Relaxed structures: In0.125Ga0.875As/In0.1875Al0.375Ga0.4375As on In0.125Al0.875As(001)

Each layer is strained to the substrate's lattice, and an alloy is one quasirandom cell.

Bulk In0.1875Al0.375Ga0.4375As, strained in its (001) plane (6 Al, 16 As, 7 Ga and 3 In atoms), relaxed in r2SCAN+rVV10:
32
Lattice="8.0865 0 0 0 8.0865 0 0 0 11.5099" pbc="T T T"
In 0.001 -0.001 0.718
In 0.001 4.045 0.717
Ga 4.045 4.046 0.732
Ga 4.046 8.084 0.73
As 2.126 0.002 2.222
As 5.965 0 2.222
As 2.112 4.043 2.239
As 5.978 4.044 2.238
Al 2.066 2.012 3.622
Ga 6.012 2.012 3.625
Ga 2.071 6.075 3.62
Ga 6.016 6.075 3.623
As 8.085 1.928 4.951
As 0.001 6.155 4.953
As 4.038 2.023 5.085
As 4.043 6.066 5.085
Al 4.044 0.001 6.479
In 0.001 4.043 6.473
Ga 4.046 4.046 6.479
Al 8.084 8.085 6.463
As 2.033 0.002 7.883
As 6.052 0 7.886
As 2.131 4.043 7.977
As 5.961 4.039 7.974
Al 2.073 2.003 9.328
Al 6.015 2.001 9.333
Al 2.07 6.085 9.321
Ga 6.011 6.08 9.327
As 0.001 2.023 10.61
As 0 6.065 10.612
As 4.043 2.008 10.818
As 4.039 6.078 10.816

A superlattice of the two layers (7 Al, 48 As, 32 Ga and 9 In atoms), relaxed in r2SCAN:
96
Lattice="8.0865 0 0 0 8.0865 0 0 0 34.3538" pbc="T T T"
Ga 0.022 4.07 0.664
Ga 4.023 4.064 0.73
In 0.024 8.074 0.663
Ga 4.018 8.067 0.729
As 2.008 4.048 2.147
As 6.081 4.143 2.051
As 5.987 7.99 2.132
As 2.096 0.004 2.229
Ga 2.032 2.042 3.594
In 6.06 2.044 3.57
Ga 6.057 6.047 3.577
Ga 2.03 6.052 3.589
As 4.046 6.05 4.996
As 8.085 6.065 4.983
As 0.088 2.023 5.062
As 3.96 2.033 5.075
Ga 0.016 4.06 6.417
Ga 4.032 4.058 6.42
Ga 0.016 8.071 6.417
Ga 4.031 8.07 6.42
As 6.07 0.001 7.811
As 6.058 4.044 7.792
As 2.033 4.057 7.814
As 2.021 8.075 7.832
Ga 2.032 2.035 9.209
Ga 6.059 2.035 9.208
Ga 2.032 6.054 9.208
Ga 6.058 6.053 9.205
As 4.046 2.019 10.629
As 0.004 2.106 10.586
As 0.013 5.986 10.565
As 4.032 6.067 10.607
Ga 4.035 4.057 12.011
Ga 4.032 8.072 12.024
Ga 0.024 4.06 12.053
In 0.025 8.077 12.091
As 6.048 4.128 13.392
As 2.058 4.043 13.474
As 5.945 7.997 13.498
As 2.156 0.006 13.577
Ga 2.098 2.05 14.937
In 6.01 2.05 14.941
Ga 2.083 6.041 14.923
Ga 6.003 6.033 14.918
As 8.084 6.059 16.203
As 0.109 2.025 16.305
As 4.042 6.028 16.429
As 3.956 2.051 16.528
Ga 4.023 8.061 17.842
In 0.021 4.072 17.863
Ga 4.021 4.064 17.924
In 0.021 8.055 17.853
As 5.96 8.08 19.324
As 5.987 4.046 19.374
As 2.099 4.061 19.42
As 2.13 8.064 19.369
Ga 6.011 2.003 20.74
Ga 6.015 6.08 20.748
Al 2.061 2.002 20.752
Ga 2.068 6.08 20.79
As 8.079 1.921 22.073
As 8.075 6.157 22.093
As 4.039 2.018 22.204
As 4.053 6.068 22.222
Al 4.046 0.003 23.603
Al 8.078 0.001 23.586
Ga 4.048 4.041 23.599
In 8.083 4.036 23.598
As 2.028 0.001 24.992
As 6.052 0.002 25
As 2.131 4.041 25.095
As 5.957 4.036 25.098
Al 2.068 1.995 26.436
Al 6.015 1.994 26.442
Al 2.063 6.09 26.43
Ga 6.01 6.086 26.437
As 8.084 2.018 27.714
As 8.083 6.068 27.723
As 4.043 1.987 27.912
As 4.036 6.098 27.916
In 8.08 0.003 29.337
Ga 4.046 4.041 29.285
In 8.08 4.04 29.325
Ga 4.046 0.001 29.372
As 2.138 4.03 30.791
As 5.945 4.04 30.809
As 2.108 0.012 30.851
As 5.976 0.004 30.867
Al 2.07 2.045 32.224
Ga 6.001 2.045 32.238
Ga 2.073 6.043 32.176
Ga 6.003 6.043 32.223
As 0 2.125 33.537
As 0.018 5.974 33.497
As 4.029 2.024 33.708
As 4.012 6.063 33.666
